Relaxed structures: P63/mmc Hf(10-10) on Pm-3m TmTl(111)

3 cells of Hf(10-10) on 2 of TmTl(111), with [0001] along [10-1]; the film is strained by +4.4% and −4.9% in the plane and +0.7% along its normal. The learned potential PET-MAD placed the film on the substrate, for up to three pairs of terminations. DFT then relaxed up to 6 Å on each side of the interface, with the rest of the substrate held and the rest of the film rigid, and the same atoms of each slab alone.

The interface (Hf30Tl12Tm12), relaxed in r2SCAN+rVV10:
54
Lattice="5.243 0 0 0 9.0811 0 0 0 40.32" pbc="T T F"
Tm 0.002 0 7.286
Tm 2.623 4.541 7.286
Tl 0.002 3.027 7.809
Tl 2.624 7.567 7.809
Tm 2.622 1.512 9.204
Tm 0.001 6.053 9.204
Tl 0.001 0 10.403
Tl 2.622 4.541 10.403
Tm 5.242 3.025 11.415
Tm 2.62 7.566 11.415
Tl 2.622 1.514 12.571
Tl 0 6.054 12.571
Tm 0 0 13.641
Tm 2.622 4.54 13.641
Tl 2.617 7.485 14.642
Tl 0.004 3.083 14.788
Tm 2.634 1.644 15.638
Tm 5.236 5.909 15.962
Tl 0.017 0.173 16.767
Tl 2.584 4.484 17.389
Tm 2.664 7.585 17.703
Tl 2.564 1.437 18.584
Tm 5.188 3.4 18.946
Tl 0.064 6.839 19.207
Hf 2.673 5.766 20.753
Hf 2.506 8.793 21.018
Hf 2.537 2.84 21.102
Hf 5.178 1.287 21.911
Hf 5.167 4.343 21.994
Hf 5.075 7.335 22.062
Hf 2.552 1.259 23.683
Hf 2.541 4.34 23.719
Hf 2.486 7.307 23.686
Hf 5.157 2.781 24.678
Hf 5.149 8.86 24.723
Hf 5.138 5.832 24.753
Hf 2.526 2.793 26.464
Hf 2.526 5.82 26.464
Hf 2.526 8.847 26.464
Hf 5.148 1.282 27.479
Hf 5.148 4.309 27.479
Hf 5.148 7.335 27.479
Hf 2.524 1.28 29.236
Hf 2.524 4.307 29.236
Hf 2.524 7.334 29.236
Hf 5.15 2.797 30.272
Hf 5.15 5.824 30.272
Hf 5.15 8.851 30.272
Hf 2.529 2.789 31.984
Hf 2.529 5.816 31.984
Hf 2.529 8.843 31.984
Hf 5.146 1.279 32.925
Hf 5.146 4.306 32.925
Hf 5.146 7.333 32.925

The strained slab of P63/mmc Hf(10-10) alone (Hf30), relaxed in r2SCAN+rVV10:
30
Lattice="5.243 0 0 0 9.0811 0 0 0 25.6" pbc="T T F"
Hf 2.535 2.811 6.875
Hf 2.535 5.838 6.875
Hf 2.535 8.865 6.875
Hf 5.161 1.298 7.83
Hf 5.161 4.325 7.83
Hf 5.161 7.352 7.83
Hf 2.539 1.298 9.472
Hf 2.539 4.324 9.472
Hf 2.539 7.351 9.472
Hf 5.161 2.812 10.543
Hf 5.161 5.839 10.543
Hf 5.161 8.866 10.543
Hf 2.539 2.811 12.292
Hf 2.539 5.838 12.292
Hf 2.539 8.865 12.292
Hf 5.16 1.299 13.307
Hf 5.16 4.326 13.307
Hf 5.16 7.353 13.307
Hf 2.536 1.298 15.065
Hf 2.536 4.325 15.065
Hf 2.536 7.352 15.065
Hf 5.163 2.815 16.101
Hf 5.163 5.842 16.101
Hf 5.163 8.869 16.101
Hf 2.541 2.807 17.813
Hf 2.541 5.834 17.813
Hf 2.541 8.861 17.813
Hf 5.158 1.296 18.754
Hf 5.158 4.323 18.754
Hf 5.158 7.35 18.754

The interface (Hf30Tl12Tm12), relaxed in r2SCAN+rVV10:
54
Lattice="5.243 0 0 0 9.0811 0 0 0 40.32" pbc="T T F"
Tl 0.002 3.034 7.276
Tl 2.623 7.574 7.276
Tm 2.623 1.516 8.217
Tm 0.002 6.056 8.217
Tl 5.239 0 9.125
Tl 2.618 4.541 9.125
Tm 5.24 3.026 10.474
Tm 2.618 7.566 10.474
Tl 2.622 1.516 11.542
Tl 0.001 6.056 11.542
Tm 0 0 12.671
Tm 2.622 4.54 12.671
Tl 0 3.027 13.741
Tl 2.622 7.568 13.741
Tm 0.051 6.165 14.847
Tm 2.598 1.446 15.01
Tl 2.853 4.505 15.8
Tl 5.133 9.073 15.911
Tm 0.36 3.493 16.997
Tm 2.495 7.218 17.156
Tl 1.802 1.094 18.023
Tl 5.188 6.298 18.489
Tm 4.323 0.164 19.053
Tm 3.357 3.841 19.08
Hf 1.516 8.123 20.698
Hf 1.15 2.077 20.837
Hf 1.085 4.977 20.876
Hf 3.92 6.583 21.566
Hf 3.843 0.523 21.982
Hf 3.775 3.552 21.997
Hf 1.304 6.595 23.431
Hf 1.244 0.529 23.604
Hf 1.172 3.536 23.639
Hf 3.834 2.037 24.64
Hf 3.841 5.089 24.563
Hf 3.82 8.073 24.587
Hf 1.212 2.035 26.34
Hf 1.212 5.062 26.34
Hf 1.212 8.09 26.34
Hf 3.834 0.524 27.355
Hf 3.834 3.551 27.355
Hf 3.834 6.578 27.355
Hf 1.21 0.523 29.112
Hf 1.21 3.55 29.112
Hf 1.21 6.577 29.112
Hf 3.836 2.04 30.148
Hf 3.836 5.067 30.148
Hf 3.836 8.094 30.148
Hf 1.215 2.031 31.86
Hf 1.215 5.059 31.86
Hf 1.215 8.086 31.86
Hf 3.832 0.521 32.801
Hf 3.832 3.548 32.801
Hf 3.832 6.575 32.801
